Relaxed structures: Ru(0001) on TiO2-ended SrTiO3(001) (cubic perovskite structure)

The metal film is strained to fit the substrate, and the learned potential PET-MAD placed it. DFT then relaxed the substrate's upper half and the film's two nearest planes, with the rest of the film rigid.

The substrate's slab alone (45 O, 15 Sr and 15 Ti atoms), relaxed in r2SCAN+rVV10:
75
Lattice="3.8971 3.8971 0 -11.6912 7.7941 0 0 0 29.3807" pbc="T T F"
O -1.949 1.948 5.5
O 1.948 1.948 5.5
O -5.846 5.846 5.5
O -1.949 5.846 5.5
O -5.846 9.743 5.5
Sr 0.001 0.001 5.688
Sr -3.896 3.898 5.688
Sr 0.001 3.898 5.688
Sr -7.793 7.795 5.688
Sr -3.896 7.795 5.688
Ti -1.947 1.949 7.401
O 0 1.949 7.446
Ti 1.95 1.949 7.401
O -5.844 3.897 7.447
O -1.947 3.897 7.447
O 1.95 3.897 7.447
O -7.794 5.846 7.446
Ti -5.844 5.846 7.401
O -3.897 5.846 7.446
Ti -1.947 5.846 7.401
O 0 5.846 7.446
O -9.741 7.794 7.447
O -5.844 7.794 7.447
O -7.794 9.743 7.446
Ti -5.844 9.743 7.401
Sr 0 0 9.417
O -1.949 1.948 9.417
O 1.949 1.949 9.417
Sr -3.897 3.897 9.417
Sr 0 3.897 9.417
O -5.846 5.846 9.417
O -1.949 5.846 9.417
Sr -7.794 7.794 9.417
Sr -3.897 7.794 9.417
O -5.846 9.743 9.417
Ti -1.935 1.936 11.333
Ti -5.832 5.833 11.333
Ti -1.935 5.833 11.333
Ti -9.729 9.73 11.333
Ti -5.832 9.73 11.333
O -0.007 1.956 11.353
O -5.855 3.903 11.353
O -1.958 3.903 11.353
O 1.94 3.903 11.353
O -7.801 5.853 11.353
O -3.904 5.853 11.353
O -0.007 5.853 11.353
O -9.752 7.8 11.353
O -5.855 7.8 11.353
O -7.801 9.751 11.353
O -1.961 1.96 13.315
O 1.936 1.96 13.315
O -5.858 5.858 13.315
O -1.961 5.858 13.315
O -5.858 9.755 13.315
Sr -3.88 3.88 13.422
Sr 0.018 3.88 13.422
Sr -7.777 7.777 13.422
Sr -3.88 7.777 13.422
Sr -7.777 11.674 13.422
Ti -1.9 1.9 15.153
O -0.041 1.986 15.244
O -5.883 3.938 15.244
O -1.986 3.938 15.244
O 1.911 3.938 15.244
Ti -5.797 5.797 15.153
Ti -1.9 5.797 15.153
O -7.836 5.883 15.244
O -3.939 5.883 15.244
O -0.041 5.883 15.244
O -9.78 7.835 15.244
O -5.883 7.835 15.244
Ti -9.694 9.694 15.153
Ti -5.797 9.694 15.153
O -7.836 9.78 15.244

The strained film alone (48 Ru atoms), relaxed in r2SCAN+rVV10:
48
Lattice="3.8971 3.8971 0 -11.6912 7.7941 0 0 0 29.3807" pbc="T T F"
Ru -0.584 1.305 17.571
Ru 1.365 3.254 17.571
Ru -1.233 3.903 17.571
Ru -3.831 4.553 17.571
Ru -6.429 5.202 17.571
Ru 0.715 5.852 17.571
Ru -1.883 6.502 17.571
Ru -4.481 7.151 17.571
Ru -7.079 7.801 17.571
Ru -9.677 8.45 17.571
Ru -5.13 9.749 17.571
Ru -7.728 10.399 17.571
Ru -0.136 2.807 19.619
Ru -2.734 3.456 19.619
Ru -5.332 4.106 19.619
Ru 1.813 4.755 19.619
Ru -0.785 5.405 19.619
Ru -3.383 6.054 19.619
Ru -5.981 6.704 19.619
Ru -8.579 7.353 19.619
Ru -11.177 8.003 19.619
Ru -4.033 8.652 19.619
Ru -6.631 9.302 19.619
Ru -9.229 9.951 19.619
Ru -0.585 1.306 21.74
Ru 1.364 3.254 21.74
Ru -1.234 3.904 21.74
Ru -3.832 4.553 21.74
Ru -6.43 5.203 21.74
Ru 0.714 5.852 21.74
Ru -1.884 6.502 21.74
Ru -4.482 7.151 21.74
Ru -7.08 7.801 21.74
Ru -9.678 8.45 21.74
Ru -5.131 9.749 21.74
Ru -7.73 10.399 21.74
Ru -0.152 2.821 23.868
Ru -2.75 3.471 23.868
Ru -5.348 4.12 23.868
Ru 1.797 4.769 23.868
Ru -0.801 5.419 23.868
Ru -3.399 6.069 23.868
Ru -5.998 6.718 23.868
Ru -8.596 7.368 23.868
Ru -11.194 8.017 23.868
Ru -4.049 8.667 23.868
Ru -6.647 9.316 23.868
Ru -9.245 9.966 23.868
